Relaxed structures: amorphous Mg0.8Si0.2O0.73N0.31 on GaN

The learned potential PET-MAD made the insulator by melting and quenching. DFT then relaxed each cell, the stacks only partly.

A periodic stack with two interfaces, and hydrogen caps where the channel is cut (Ga120H18Mg55N144O56Si14), relaxed in r2SCAN:
407
Lattice="9.5674 5.5237 0 -9.5674 5.5237 0 0 0 48.0633" pbc="T T T"
Ga -1.606 2.772 0.029
Ga -0.014 5.529 0.024
Ga 0.023 0.053 0.092
Ga 1.591 2.829 0.055
Ga 4.786 2.77 0.289
Ga 6.387 5.556 0.329
N -7.947 4.622 0.617
N -4.779 4.651 0.583
N -6.386 7.358 0.572
N -3.164 7.395 0.612
N -0.035 7.385 0.605
N -3.205 1.867 0.683
N 0.014 1.895 0.687
N -1.61 4.616 0.654
N 1.577 4.631 0.724
N 4.779 4.623 0.651
N 7.989 4.654 0.715
N 3.154 7.387 0.698
Ga -4.788 4.61 2.53
Ga -3.196 1.871 2.626
Ga -0.002 1.852 2.608
Ga -7.955 4.596 2.556
Ga -1.594 4.608 2.587
Ga 1.588 4.611 2.617
Ga -6.4 7.341 2.589
Ga -3.166 7.353 2.598
Ga 0.008 7.367 2.558
Ga 3.182 7.375 2.586
Ga -1.578 10.124 2.65
Ga 4.765 4.617 2.653
N 0 0 3.237
N -4.784 2.762 3.237
N -1.595 2.762 3.237
N 1.595 2.762 3.237
N 4.784 2.762 3.237
N -6.378 5.524 3.237
N -3.189 5.524 3.237
N 0 5.524 3.237
N 3.189 5.524 3.237
N 6.378 5.524 3.237
N -1.595 8.286 3.237
N 1.595 8.286 3.237
Ga 0 0 5.194
Ga -4.784 2.762 5.194
Ga -1.595 2.762 5.194
Ga 1.595 2.762 5.194
Ga 4.784 2.762 5.194
Ga -6.378 5.524 5.194
Ga -3.189 5.524 5.194
Ga 0 5.524 5.194
Ga 3.189 5.524 5.194
Ga 6.378 5.524 5.194
Ga -1.595 8.286 5.194
Ga 1.595 8.286 5.194
N -3.189 1.841 5.835
N 0 1.841 5.835
N 3.189 1.841 5.835
N -7.973 4.603 5.835
N -4.784 4.603 5.835
N -1.595 4.603 5.835
N 1.595 4.603 5.835
N 4.784 4.603 5.835
N 7.973 4.603 5.835
N -3.189 7.365 5.835
N 0 7.365 5.835
N 3.189 7.365 5.835
Ga -3.189 1.841 7.792
Ga 0 1.841 7.792
Ga 3.189 1.841 7.792
Ga -7.973 4.603 7.792
Ga -4.784 4.603 7.792
Ga -1.595 4.603 7.792
Ga 1.595 4.603 7.792
Ga 4.784 4.603 7.792
Ga 7.973 4.603 7.792
Ga -3.189 7.365 7.792
Ga 0 7.365 7.792
Ga 3.189 7.365 7.792
N 0 0 8.432
N -4.784 2.762 8.432
N -1.595 2.762 8.432
N 1.595 2.762 8.432
N 4.784 2.762 8.432
N -6.378 5.524 8.432
N -3.189 5.524 8.432
N 0 5.524 8.432
N 3.189 5.524 8.432
N 6.378 5.524 8.432
N -1.595 8.286 8.432
N 1.595 8.286 8.432
Ga 0 0 10.389
Ga -4.784 2.762 10.389
Ga -1.595 2.762 10.389
Ga 1.595 2.762 10.389
Ga 4.784 2.762 10.389
Ga -6.378 5.524 10.389
Ga -3.189 5.524 10.389
Ga 0 5.524 10.389
Ga 3.189 5.524 10.389
Ga 6.378 5.524 10.389
Ga -1.595 8.286 10.389
Ga 1.595 8.286 10.389
N -3.189 1.841 11.029
N 0 1.841 11.029
N 3.189 1.841 11.029
N -7.973 4.603 11.029
N -4.784 4.603 11.029
N -1.595 4.603 11.029
N 1.595 4.603 11.029
N 4.784 4.603 11.029
N 7.973 4.603 11.029
N -3.189 7.365 11.029
N 0 7.365 11.029
N 3.189 7.365 11.029
H -3.189 1.841 12.049
H 0 1.841 12.049
H 3.189 1.841 12.049
H -7.973 4.603 12.049
H -1.595 4.603 12.049
H 4.784 4.603 12.049
H -3.189 7.365 12.049
H 0 7.365 12.049
H 3.189 7.365 12.049
H -3.189 1.841 16.009
H 0 1.841 16.009
H 3.189 1.841 16.009
H -7.973 4.603 16.009
H -1.595 4.603 16.009
H 4.784 4.603 16.009
H -3.189 7.365 16.009
H 0 7.365 16.009
H 3.189 7.365 16.009
N -3.189 1.841 17.029
N 0 1.841 17.029
N 3.189 1.841 17.029
N -7.973 4.603 17.029
N -4.784 4.603 17.029
N -1.595 4.603 17.029
N 1.595 4.603 17.029
N 4.784 4.603 17.029
N 7.973 4.603 17.029
N -3.189 7.365 17.029
N 0 7.365 17.029
N 3.189 7.365 17.029
Ga 0 0 17.669
Ga -4.784 2.762 17.669
Ga -1.595 2.762 17.669
Ga 1.595 2.762 17.669
Ga 4.784 2.762 17.669
Ga -6.378 5.524 17.669
Ga -3.189 5.524 17.669
Ga 0 5.524 17.669
Ga 3.189 5.524 17.669
Ga 6.378 5.524 17.669
Ga -1.595 8.286 17.669
Ga 1.595 8.286 17.669
N 0 0 19.626
N -4.784 2.762 19.626
N -1.595 2.762 19.626
N 1.595 2.762 19.626
N 4.784 2.762 19.626
N -6.378 5.524 19.626
N -3.189 5.524 19.626
N 0 5.524 19.626
N 3.189 5.524 19.626
N 6.378 5.524 19.626
N -1.595 8.286 19.626
N 1.595 8.286 19.626
Ga -3.189 1.841 20.266
Ga 0 1.841 20.266
Ga 3.189 1.841 20.266
Ga -7.973 4.603 20.266
Ga -4.784 4.603 20.266
Ga -1.595 4.603 20.266
Ga 1.595 4.603 20.266
Ga 4.784 4.603 20.266
Ga 7.973 4.603 20.266
Ga -3.189 7.365 20.266
Ga 0 7.365 20.266
Ga 3.189 7.365 20.266
N -3.189 1.841 22.223
N 0 1.841 22.223
N 3.189 1.841 22.223
N -7.973 4.603 22.223
N -4.784 4.603 22.223
N -1.595 4.603 22.223
N 1.595 4.603 22.223
N 4.784 4.603 22.223
N 7.973 4.603 22.223
N -3.189 7.365 22.223
N 0 7.365 22.223
N 3.189 7.365 22.223
Ga 0 0 22.863
Ga -4.784 2.762 22.863
Ga -1.595 2.762 22.863
Ga 1.595 2.762 22.863
Ga 4.784 2.762 22.863
Ga -6.378 5.524 22.863
Ga -3.189 5.524 22.863
Ga 0 5.524 22.863
Ga 3.189 5.524 22.863
Ga 6.378 5.524 22.863
Ga -1.595 8.286 22.863
Ga 1.595 8.286 22.863
N 0 0 24.82
N -4.784 2.762 24.82
N -1.595 2.762 24.82
N 1.595 2.762 24.82
N 4.784 2.762 24.82
N -6.378 5.524 24.82
N -3.189 5.524 24.82
N 0 5.524 24.82
N 3.189 5.524 24.82
N 6.378 5.524 24.82
N -1.595 8.286 24.82
N 1.595 8.286 24.82
Ga -0.005 1.843 25.441
Ga -4.79 4.601 25.442
Ga 1.59 4.601 25.448
Ga 0.005 7.364 25.429
Ga -3.182 1.837 25.479
Ga -7.96 4.604 25.471
Ga -1.587 4.593 25.472
Ga 4.78 4.596 25.465
Ga 7.966 4.607 25.475
Ga -6.374 7.353 25.477
Ga -3.194 7.369 25.459
Ga 3.19 7.368 25.451
N 0.017 7.351 27.344
N -0.008 1.823 27.364
N -7.94 4.594 27.41
N -4.761 4.572 27.375
N -1.568 4.567 27.448
N 1.561 4.577 27.401
N 4.747 4.572 27.38
N -6.392 7.305 27.416
N -3.173 7.345 27.405
N 6.402 7.34 27.435
N 3.207 7.367 27.392
N 7.96 4.596 27.461
Ga -3.176 5.498 27.94
Ga 1.595 2.724 27.955
Ga 0.005 5.545 28.023
Ga 3.161 5.515 27.99
Ga -1.567 8.26 27.976
Ga 1.603 8.274 28.047
Ga 4.807 8.256 27.986
Ga 0.025 11.03 27.973
Ga -1.57 2.713 28.133
Ga -6.329 5.475 28.148
Ga 6.309 5.48 28.103
Ga -4.811 8.254 28.136
O 0.263 0.231 29.824
O 2.927 5.575 29.806
O -1.4 7.97 29.84
O 1.397 2.656 29.87
O -4.716 2.883 29.929
O -3.26 5.309 29.856
O 5.953 5.545 29.885
O 0 5.786 29.94
N 1.445 8.214 29.909
N -1.376 2.558 30.05
N -4.832 8.19 29.958
N -6.098 5.27 30.055
Si 0.086 1.763 30.455
Si -4.644 4.492 30.486
Si 0.056 7.426 30.469
Mg 4.396 4.527 30.562
Mg -3.158 7.401 30.567
Mg 3.13 7.297 30.755
Mg 1.632 10.056 30.802
Mg 1.428 4.568 30.893
Mg 6.645 6.978 30.88
Mg -6.357 7.243 30.873
Mg -1.773 4.351 31.077
O 0.436 1.525 32.003
O -3.931 4.236 31.957
N 2.975 3.868 32.058
O 0.032 7.625 32.059
O -0.272 4.554 32.286
O -3.2 7.516 32.468
O 2.09 9.649 32.623
N 3.374 6.733 32.731
O 6.804 6.76 32.767
Mg 4.596 2.828 32.877
N -6.113 6.635 32.937
Mg 5.149 8.037 33.241
Mg -1.491 8.22 33.217
Mg 1.738 2.451 33.311
Si 3.073 5.103 33.265
Mg -0.85 0.859 33.379
Mg -4.14 5.802 33.436
Mg 1.707 7.808 33.475
Si -6.733 5.183 33.647
Si -0.153 4.964 33.863
O -1.204 10.037 34.035
O 4.485 4.462 34.115
N 1.564 4.872 34.23
O -0.738 6.559 34.239
O -5.403 4.364 34.255
Mg 6.222 5.642 34.483
O 0.198 2.209 34.55
N -1.784 4.436 34.694
O -7.787 5.566 34.825
O -3.346 6.899 35.025
N 5.66 7.635 35.168
Si -1.967 6.076 35.32
O 1.854 8.332 35.382
Mg 0.267 9.748 35.463
Mg 5.264 3.147 35.706
Si -2.725 3.218 35.659
Mg 3.817 8.387 35.657
Si -0.044 2.374 36.134
Mg 2.274 4.326 36.097
O -1.636 2.143 36.343
O 6.19 4.771 36.337
O 3.52 2.65 36.409
Mg -6.952 6.381 36.452
O 0.449 3.805 36.782
O -1.439 6.282 36.78
O -3.201 4.111 36.946
O 0.748 1.349 37.107
Mg 5.818 6.579 37.143
Mg 1.835 8.707 37.403
N -0.269 9.324 37.467
O 3.242 5.091 37.562
Mg 7.344 4.319 37.898
N -6.802 4.959 37.876
N 4.153 7.66 37.884
Mg -4.876 4.181 38.048
Mg -1.455 4.662 37.954
Mg -0.456 7.342 38.014
Mg 4.052 3.384 38.303
O 1.488 7.002 38.317
Mg -8.882 5.324 38.37
Mg 1.013 2.858 38.501
Si 3.042 6.443 38.475
O -0.902 2.951 39.049
O -3.57 8.68 39.018
N 6.82 6.164 39.244
Mg -6.089 6.09 39.403
O -4.27 5.378 39.475
N -1.037 5.979 39.496
N 2.691 2.543 39.559
Mg -2.897 6.787 39.735
Mg 5.073 7.272 39.8
Si -1.447 1.586 39.915
O -0.012 0.66 40.065
N 3.265 6.082 40.117
Mg 0.856 6.479 40.268
Mg 6.128 4.442 40.558
Mg -0.91 4.306 40.697
Mg 1.699 1.422 40.913
Mg 2.823 4.122 40.949
N -1.682 2.337 41.425
Mg -4.618 5.083 41.382
N -6.619 5.337 41.51
O 0.884 8.073 41.495
O 4.722 8.316 41.482
N 0.808 4.89 41.719
O -3.229 6.506 41.743
Mg 2.688 8.851 41.829
O -2.123 8.998 41.884
O 4.703 4.727 42.01
Mg 3.798 6.457 42.057
Mg -0.194 9.551 42.057
Mg -3.216 2.756 42.504
N 1.617 2.348 42.665
Si -2.492 7.583 42.684
Mg -0.431 1.506 42.764
Si 0.884 3.798 43.007
Mg 0.821 6.678 42.997
Mg -7.323 6.093 43.236
O 2.719 7.404 43.382
Mg 5.653 4.398 43.618
O -1.202 6.976 43.55
N 0.3 10.778 43.702
O -0.438 3.239 43.946
O -3.477 8.062 43.925
O -3.292 3.728 44.117
O 1.53 4.83 44.156
O 6.674 5.803 44.488
Mg -1.644 4.327 45.12
Mg 8.27 4.831 45.083
Mg -2.293 7.257 45.25
Mg -3.266 2 45.308
Mg 3.033 7.319 45.335
Mg -4.615 4.511 45.398
Mg 0.065 1.955 45.466
Mg 1.408 10.108 45.45
Si 1.573 4.67 45.768
O -6.375 5.424 45.984
O 0.044 5.228 46.239
N 2.938 5.466 46.242
O -2.989 5.627 46.151
N 4.665 8.187 46.164
O 1.524 8.341 46.178
O -1.628 2.646 46.277
O 1.499 3.056 46.257
O -1.793 8.786 46.26
O 0.012 0.181 46.35
Ga -6.373 5.495 47.856
Ga -3.165 5.531 48.005
Ga 3.147 5.588 48.04
Ga 1.592 8.278 47.98
Ga 4.716 8.275 47.959
Ga -1.569 8.385 48.011

A periodic stack with two interfaces, and hydrogen caps where the channel is cut (Ga120H18Mg55N144O56Si14), relaxed in r2SCAN:
407
Lattice="9.5674 5.5237 0 -9.5674 5.5237 0 0 0 47.6227" pbc="T T T"
Ga -1.617 2.748 0.023
Ga -1.528 8.344 0.048
Ga 4.797 8.256 0.098
Ga 3.129 5.531 0.17
Ga 1.615 8.284 0.172
Ga -3.157 5.514 0.343
N -0.004 1.838 0.619
N -4.786 4.605 0.596
N 4.783 4.59 0.56
N 7.978 4.658 0.61
N -6.365 7.296 0.615
N -3.18 7.388 0.583
N -7.937 4.629 0.655
N -1.58 4.589 0.678
N 1.532 4.636 0.662
N 6.368 7.332 0.653
N -0.002 7.368 0.684
N 3.217 7.364 0.756
Ga 0.005 1.835 2.555
Ga -7.972 4.622 2.582
Ga -4.813 4.601 2.607
Ga -1.565 4.589 2.625
Ga 1.575 4.601 2.582
Ga 4.797 4.606 2.554
Ga 7.976 4.629 2.554
Ga 6.384 7.349 2.584
Ga -6.385 7.351 2.553
Ga -3.19 7.392 2.615
Ga -0.001 7.354 2.602
Ga 3.19 7.363 2.663
N 0 0 3.237
N -4.784 2.762 3.237
N -1.595 2.762 3.237
N 1.595 2.762 3.237
N 4.784 2.762 3.237
N -6.378 5.524 3.237
N -3.189 5.524 3.237
N 0 5.524 3.237
N 3.189 5.524 3.237
N 6.378 5.524 3.237
N -1.595 8.286 3.237
N 1.595 8.286 3.237
Ga 0 0 5.194
Ga -4.784 2.762 5.194
Ga -1.595 2.762 5.194
Ga 1.595 2.762 5.194
Ga 4.784 2.762 5.194
Ga -6.378 5.524 5.194
Ga -3.189 5.524 5.194
Ga 0 5.524 5.194
Ga 3.189 5.524 5.194
Ga 6.378 5.524 5.194
Ga -1.595 8.286 5.194
Ga 1.595 8.286 5.194
N -3.189 1.841 5.835
N 0 1.841 5.835
N 3.189 1.841 5.835
N -7.973 4.603 5.835
N -4.784 4.603 5.835
N -1.595 4.603 5.835
N 1.595 4.603 5.835
N 4.784 4.603 5.835
N 7.973 4.603 5.835
N -3.189 7.365 5.835
N 0 7.365 5.835
N 3.189 7.365 5.835
Ga -3.189 1.841 7.792
Ga 0 1.841 7.792
Ga 3.189 1.841 7.792
Ga -7.973 4.603 7.792
Ga -4.784 4.603 7.792
Ga -1.595 4.603 7.792
Ga 1.595 4.603 7.792
Ga 4.784 4.603 7.792
Ga 7.973 4.603 7.792
Ga -3.189 7.365 7.792
Ga 0 7.365 7.792
Ga 3.189 7.365 7.792
N 0 0 8.432
N -4.784 2.762 8.432
N -1.595 2.762 8.432
N 1.595 2.762 8.432
N 4.784 2.762 8.432
N -6.378 5.524 8.432
N -3.189 5.524 8.432
N 0 5.524 8.432
N 3.189 5.524 8.432
N 6.378 5.524 8.432
N -1.595 8.286 8.432
N 1.595 8.286 8.432
Ga 0 0 10.389
Ga -4.784 2.762 10.389
Ga -1.595 2.762 10.389
Ga 1.595 2.762 10.389
Ga 4.784 2.762 10.389
Ga -6.378 5.524 10.389
Ga -3.189 5.524 10.389
Ga 0 5.524 10.389
Ga 3.189 5.524 10.389
Ga 6.378 5.524 10.389
Ga -1.595 8.286 10.389
Ga 1.595 8.286 10.389
N -3.189 1.841 11.029
N 0 1.841 11.029
N 3.189 1.841 11.029
N -7.973 4.603 11.029
N -4.784 4.603 11.029
N -1.595 4.603 11.029
N 1.595 4.603 11.029
N 4.784 4.603 11.029
N 7.973 4.603 11.029
N -3.189 7.365 11.029
N 0 7.365 11.029
N 3.189 7.365 11.029
H -3.189 1.841 12.049
H 0 1.841 12.049
H 3.189 1.841 12.049
H -7.973 4.603 12.049
H -1.595 4.603 12.049
H 4.784 4.603 12.049
H -3.189 7.365 12.049
H 0 7.365 12.049
H 3.189 7.365 12.049
H -3.189 1.841 16.009
H 0 1.841 16.009
H 3.189 1.841 16.009
H -7.973 4.603 16.009
H -1.595 4.603 16.009
H 4.784 4.603 16.009
H -3.189 7.365 16.009
H 0 7.365 16.009
H 3.189 7.365 16.009
N -3.189 1.841 17.029
N 0 1.841 17.029
N 3.189 1.841 17.029
N -7.973 4.603 17.029
N -4.784 4.603 17.029
N -1.595 4.603 17.029
N 1.595 4.603 17.029
N 4.784 4.603 17.029
N 7.973 4.603 17.029
N -3.189 7.365 17.029
N 0 7.365 17.029
N 3.189 7.365 17.029
Ga 0 0 17.669
Ga -4.784 2.762 17.669
Ga -1.595 2.762 17.669
Ga 1.595 2.762 17.669
Ga 4.784 2.762 17.669
Ga -6.378 5.524 17.669
Ga -3.189 5.524 17.669
Ga 0 5.524 17.669
Ga 3.189 5.524 17.669
Ga 6.378 5.524 17.669
Ga -1.595 8.286 17.669
Ga 1.595 8.286 17.669
N 0 0 19.626
N -4.784 2.762 19.626
N -1.595 2.762 19.626
N 1.595 2.762 19.626
N 4.784 2.762 19.626
N -6.378 5.524 19.626
N -3.189 5.524 19.626
N 0 5.524 19.626
N 3.189 5.524 19.626
N 6.378 5.524 19.626
N -1.595 8.286 19.626
N 1.595 8.286 19.626
Ga -3.189 1.841 20.266
Ga 0 1.841 20.266
Ga 3.189 1.841 20.266
Ga -7.973 4.603 20.266
Ga -4.784 4.603 20.266
Ga -1.595 4.603 20.266
Ga 1.595 4.603 20.266
Ga 4.784 4.603 20.266
Ga 7.973 4.603 20.266
Ga -3.189 7.365 20.266
Ga 0 7.365 20.266
Ga 3.189 7.365 20.266
N -3.189 1.841 22.223
N 0 1.841 22.223
N 3.189 1.841 22.223
N -7.973 4.603 22.223
N -4.784 4.603 22.223
N -1.595 4.603 22.223
N 1.595 4.603 22.223
N 4.784 4.603 22.223
N 7.973 4.603 22.223
N -3.189 7.365 22.223
N 0 7.365 22.223
N 3.189 7.365 22.223
Ga 0 0 22.863
Ga -4.784 2.762 22.863
Ga -1.595 2.762 22.863
Ga 1.595 2.762 22.863
Ga 4.784 2.762 22.863
Ga -6.378 5.524 22.863
Ga -3.189 5.524 22.863
Ga 0 5.524 22.863
Ga 3.189 5.524 22.863
Ga 6.378 5.524 22.863
Ga -1.595 8.286 22.863
Ga 1.595 8.286 22.863
N 0 0 24.82
N -4.784 2.762 24.82
N -1.595 2.762 24.82
N 1.595 2.762 24.82
N 4.784 2.762 24.82
N -6.378 5.524 24.82
N -3.189 5.524 24.82
N 0 5.524 24.82
N 3.189 5.524 24.82
N 6.378 5.524 24.82
N -1.595 8.286 24.82
N 1.595 8.286 24.82
Ga 4.789 4.603 25.429
Ga -6.372 7.366 25.446
Ga 3.193 7.371 25.445
Ga -3.185 1.844 25.466
Ga -0.005 1.846 25.492
Ga -4.776 4.589 25.453
Ga -1.609 4.612 25.49
Ga 1.6 4.601 25.458
Ga -3.183 7.368 25.492
Ga -0.001 7.373 25.467
Ga -1.596 10.116 25.478
Ga 1.58 10.13 25.452
N 4.786 4.604 27.345
N -3.164 1.856 27.397
N -4.801 4.537 27.397
N -8.019 4.632 27.401
N 1.626 4.58 27.432
N -6.356 7.34 27.4
N -3.203 7.379 27.448
N 0.037 7.366 27.401
N 3.202 7.368 27.383
N -1.592 10.095 27.409
N -0.002 1.881 27.488
N -1.641 4.665 27.463
Ga -6.385 5.48 27.937
Ga 4.778 2.805 28.006
Ga 0.022 5.53 27.984
Ga 3.233 5.535 27.969
Ga 6.393 5.513 28.043
Ga 1.628 8.305 28.023
Ga 1.647 2.734 28.058
Ga -1.631 2.815 28.106
Ga -3.312 5.55 28.128
Ga 9.507 5.534 28.063
Ga 4.797 8.227 28.07
Ga -1.555 8.251 28.184
O -6.404 5.262 29.788
O 1.983 2.795 29.938
O 4.65 2.834 29.908
O -1.657 3.076 29.949
O 0.155 5.498 29.856
N 6.286 5.513 29.879
O 3.443 5.584 29.854
O 4.791 7.833 29.949
O 1.719 8.42 29.853
N -3.604 5.539 30.043
O 9.38 5.567 29.953
N -1.476 8.126 30.055
Mg -1.607 4.999 30.506
Si 4.903 6.198 30.461
Mg 7.764 4.498 30.644
Mg 0.311 7.34 30.615
Mg -8.133 4.721 30.695
Mg 1.785 4.857 30.729
Mg -3.249 7.501 30.724
Si -5.127 5.417 30.83
Si 3.357 2.583 30.893
Mg -0.707 1.688 30.972
Mg -3.331 3.214 31.345
Mg 3.007 8.099 31.445
N -5.727 6.732 31.824
O -5.104 4.14 31.892
O 1.687 6.472 31.998
O 2.872 3.662 32.064
N 4.785 6.363 32.166
O -2.22 1.827 32.337
O -2.077 4.63 32.317
O 0.463 1.271 32.491
O -2.956 7.771 32.611
N 1.616 9.411 32.561
O 7.145 4.83 32.755
Mg 3.139 5.474 33.001
Si 6.265 6.348 33.079
Mg 2.096 2.022 33.302
Mg -6.36 4.93 33.315
Mg 0.111 10.511 33.371
Mg 0.852 7.632 33.481
Si -2.423 8.901 33.625
Mg -4.442 7.017 33.714
Mg -0.703 2.061 33.891
Si -1.937 5.042 33.879
O -0.764 6.115 34.141
O -0.865 8.848 34.119
O -3.409 5.459 34.531
O -1.559 3.658 34.722
N 6.181 6.657 34.71
O 3.212 4.76 34.787
N -6.201 6.47 34.819
O -3.527 8.806 34.829
O 1.095 2.591 34.923
O -0.394 0.321 35.147
N 1.826 7.269 35.193
Mg -3.343 3.027 35.655
Mg 2.962 2.959 35.681
Mg 5.185 5.083 35.65
Si 2.47 5.862 35.851
Mg -0.106 6.656 35.883
Mg -8.14 6.252 36.024
Mg -0.45 9.55 36.048
Mg -0.116 3.486 36.173
Mg -4.676 5.658 36.196
Mg 7.567 6.334 36.216
Mg 2.726 8.693 36.336
O -4.974 3.752 36.633
N 1.134 5.066 36.668
O 3.745 6.124 36.811
Mg -3.212 8.246 36.898
O -1.057 7.961 37.015
O 4.249 3.18 37.136
N 1.285 9.858 37.204
N 6.599 4.896 37.314
N -2.052 2.705 37.367
O -3.406 6.294 37.665
O 1.294 1.884 37.786
Mg -2.197 4.688 38.24
Mg 4.62 4.959 38.178
Mg 0.415 8.319 38.349
Si 1.184 5.164 38.369
Mg 2.986 2.601 38.546
Mg -4.504 3.177 38.489
Mg -8.571 5.619 38.728
Mg 6.73 6.609 38.679
Mg -0.43 2.529 38.824
O -0.249 4.541 38.862
Mg -1.914 9.696 38.941
O 1.254 6.69 38.967
O 2.565 4.529 39.052
O 4.834 6.882 39.149
N 8.544 6.043 39.341
O -3.502 4.321 39.724
Mg -3.766 6.418 39.712
Mg 3.115 6.433 39.991
O -5.604 7.29 39.969
O -0.58 8.657 40.02
O 6.258 3.831 40.255
O -8.305 5.836 40.722
Si -0.356 0.857 40.83
Mg -0.098 6.919 40.771
O -0.265 2.5 40.934
Mg 4.643 3.393 41.146
N -2.097 6.18 41.388
Mg -6.314 6.304 41.528
Mg -1.778 9.357 41.522
Mg -2.612 4.113 41.555
O 3.87 5.258 41.568
N 1.938 7.228 41.58
O 8.668 5.576 42.171
O -6.185 4.289 42.333
O -4.583 7.249 42.334
Mg 0.976 3.108 42.396
Si 2.785 6.012 42.526
Si -2.99 6.896 42.621
Mg -8.535 5.431 42.705
Si 2.431 8.487 42.691
O 2.1 1.549 42.976
O 1.928 4.799 43.141
O -2.34 8.356 43.195
O -3.282 3.457 43.387
N 1.159 9.19 43.625
O -0.314 3.378 43.719
N 3.316 7.258 43.665
Mg -4.832 4.583 43.94
O -3.166 6.007 44.067
Mg -1.739 4.412 44.528
Mg -3.302 1.976 44.761
Mg 1.029 4.487 44.831
Mg -6.568 7.253 44.778
Mg -1.536 10.158 44.858
Mg 0.075 7.545 44.99
Mg -3.06 7.686 45.047
Mg -0.035 1.999 45.096
Si 1.641 9.91 45.173
Mg 4.589 4.612 45.267
Si 3.197 7.384 45.349
N -6.417 5.247 45.429
N 6.337 5.538 45.472
N -0.379 5.689 45.612
N 0.252 10.897 45.6
N 1.689 2.853 45.738
O -4.821 8.221 45.677
O -1.807 2.753 45.829
O 4.612 8.094 45.84
O -1.487 8.441 45.823
O 3.14 5.813 45.889
N 1.835 8.28 45.918
Ga -6.38 5.49 47.4
Ga 6.407 5.549 47.395
Ga -0.054 5.559 47.439
Ga 1.613 2.789 47.543
Ga -9.517 5.531 47.528
Ga 4.722 2.729 47.595
